Relaxed point defects in Hf8C3N4 (C2/m)

Each is one defect in a periodic cell, named by the atoms that it adds and removes. Nearby atoms may have rearranged, and its site needn't be the most stable one. Unless it was free, the lattice is the bulk crystal's, which may come from another functional.

One Hf vacancy (C18Hf47N24), relaxed in r2SCAN:
89
Lattice="9.131 4.574 4.5831 -4.5571 9.148 4.5784 -4.5571 -9.148 4.5784" pbc="T T T"
Hf 0.087 -0.002 2.248
Hf 2.284 2.2 2.242
C 0.015 2.273 2.273
N -2.271 4.568 2.286
N 2.279 -0.001 2.404
Hf -2.268 -4.519 4.518
Hf -2.267 4.518 4.521
Hf 6.819 4.57 4.528
Hf -4.501 -6.922 4.578
N -2.279 -6.743 4.572
N -4.554 -4.57 4.576
Hf -4.564 -2.26 4.586
N -2.272 -2.261 4.572
Hf 0.02 -2.285 4.568
C -4.561 0.001 4.587
Hf -2.281 0.001 4.63
N 0.01 -0.003 4.566
Hf 2.297 -0.001 4.593
N -2.274 2.262 4.576
Hf 0.02 2.286 4.568
N 2.282 2.284 4.568
Hf 4.547 2.259 4.568
C 0.005 4.573 4.577
Hf 2.272 4.574 4.62
N 4.549 4.571 4.576
C 9.053 4.571 4.576
N -2.282 6.742 4.577
Hf -4.501 6.922 4.577
Hf -0.055 6.889 4.58
N 2.282 6.864 4.585
Hf -2.274 6.947 6.821
Hf -0.076 9.147 6.834
Hf -4.584 -4.575 6.872
Hf 0.039 -4.574 6.851
Hf -6.838 -2.345 6.908
C -4.569 -2.272 6.88
C 0.006 -2.288 6.871
Hf 2.288 -2.331 6.88
Hf -2.271 -2.245 6.879
Hf -4.514 0 6.904
N -2.274 -0.001 6.868
Hf -0.024 0.001 6.874
Hf 4.607 0.004 6.873
Hf -2.271 2.243 6.879
Hf 6.851 2.247 6.85
Hf -6.84 2.345 6.902
C -4.57 2.272 6.879
C 0.009 2.29 6.876
Hf 2.288 2.338 6.873
C 4.571 2.294 6.875
Hf -4.587 4.575 6.868
Hf 0.047 4.572 6.857
N 2.284 4.577 6.859
Hf 4.523 4.573 6.873
Hf 2.286 6.814 6.861
C -4.543 6.873 6.852
C -0.002 6.869 6.859
C 4.568 6.855 6.872
Hf 6.855 6.898 6.858
Hf 4.611 9.143 6.873
Hf -2.231 0.001 9.11
C -4.548 4.574 9.149
Hf 2.3 4.576 9.149
N -2.268 6.858 9.145
C 0.012 9.145 9.145
Hf 0.011 -2.269 9.156
N 2.3 -2.293 9.158
N -4.446 0.001 9.159
C 0.034 0.001 9.162
Hf 2.297 -0.004 9.211
Hf -4.614 2.254 9.158
N -2.269 2.289 9.16
Hf 0.027 2.275 9.166
N 2.297 2.29 9.166
Hf -2.282 4.572 9.203
N 0.005 4.576 9.156
Hf 4.567 6.833 9.168
Hf 0.005 6.881 9.156
N 2.288 6.864 9.158
N 4.571 9.143 9.159
Hf 2.283 9.151 9.204
N 2.291 11.431 9.151
C -4.563 2.277 11.432
Hf -2.271 2.325 11.447
N -2.273 4.57 11.442
N 2.298 9.152 11.442
C 0.027 2.298 11.459
Hf -0.033 4.575 11.481
C 0.029 6.845 11.461

One N vacancy (C18Hf48N23), relaxed in r2SCAN:
89
Lattice="9.131 4.574 4.5831 -4.5571 9.148 4.5784 -4.5571 -9.148 4.5784" pbc="T T T"
Hf -2.287 -2.348 2.3
C 0.003 -2.283 2.287
Hf 0.044 0.01 2.292
C 0.006 2.293 2.29
Hf 2.275 2.257 2.278
Hf -2.218 -4.575 4.533
Hf 2.289 0.003 4.528
Hf -2.274 4.574 4.527
Hf 6.854 4.586 4.532
C -4.556 -9.143 4.578
N -2.263 -2.284 4.581
Hf 0.006 -2.301 4.579
N 2.288 -2.282 4.577
Hf -4.555 -2.238 4.579
C -4.559 -0.005 4.579
Hf -2.28 -0.012 4.63
N 0.008 0.001 4.58
Hf -4.556 2.255 4.578
N -2.279 2.283 4.578
Hf 0.004 2.297 4.578
N 2.287 2.287 4.581
Hf 4.57 2.277 4.583
N 6.853 2.291 4.583
N -4.557 4.574 4.578
C -0.001 4.573 4.579
Hf 2.285 4.571 4.634
N 4.566 4.573 4.581
Hf -4.558 6.893 4.578
N -2.28 6.865 4.579
Hf 0.005 6.854 4.582
N 2.286 6.856 4.585
Hf 4.606 0 6.814
C 0.01 -6.857 6.869
Hf -4.589 -4.574 6.926
Hf 0.054 -4.573 6.875
N 2.292 -4.571 6.871
C -4.551 -2.295 6.869
Hf -2.285 -2.259 6.859
C 0.008 -2.287 6.87
Hf 2.301 -2.315 6.881
C 4.567 -2.279 6.871
Hf -4.515 -0.009 6.873
N -2.275 -0.003 6.869
Hf -0.038 -0.001 6.865
Hf -2.274 2.241 6.87
Hf -6.844 2.347 6.878
C -4.553 2.284 6.866
C 0.006 2.283 6.871
Hf 2.299 2.317 6.884
C 4.568 2.281 6.872
N -6.817 4.574 6.854
Hf -4.585 4.574 6.866
Hf 0.042 4.572 6.86
N 2.287 4.571 6.873
Hf 4.53 4.564 6.869
Hf 2.288 6.814 6.873
Hf -2.271 6.908 6.867
C 0.008 6.861 6.87
C 4.571 6.857 6.875
Hf 6.861 6.922 6.862
Hf -0.026 9.15 6.88
Hf 4.602 9.148 6.874
N 6.834 9.148 6.886
N -2.27 9.151 6.867
Hf -2.259 -0.004 9.11
Hf 2.297 4.562 9.114
Hf 0.01 -2.273 9.161
N 2.279 -2.29 9.159
Hf 4.572 -2.336 9.161
Hf -6.837 0.012 9.205
N -4.552 -0.001 9.157
C 0.01 -0.002 9.168
Hf 2.235 0.001 9.207
N -6.819 2.284 9.161
Hf -4.549 2.298 9.161
N -2.27 2.287 9.159
Hf 0.009 2.276 9.158
N 2.279 2.29 9.158
C -4.55 4.576 9.151
Hf -2.282 4.578 9.209
N 0.012 4.575 9.162
Hf 0.012 6.868 9.158
N 2.297 6.857 9.161
C 0.018 9.149 9.161
Hf 2.291 9.148 9.213
Hf 2.304 2.227 11.441
Hf -2.266 2.333 11.449
Hf -0.026 4.583 11.445
C 0.013 2.29 11.452
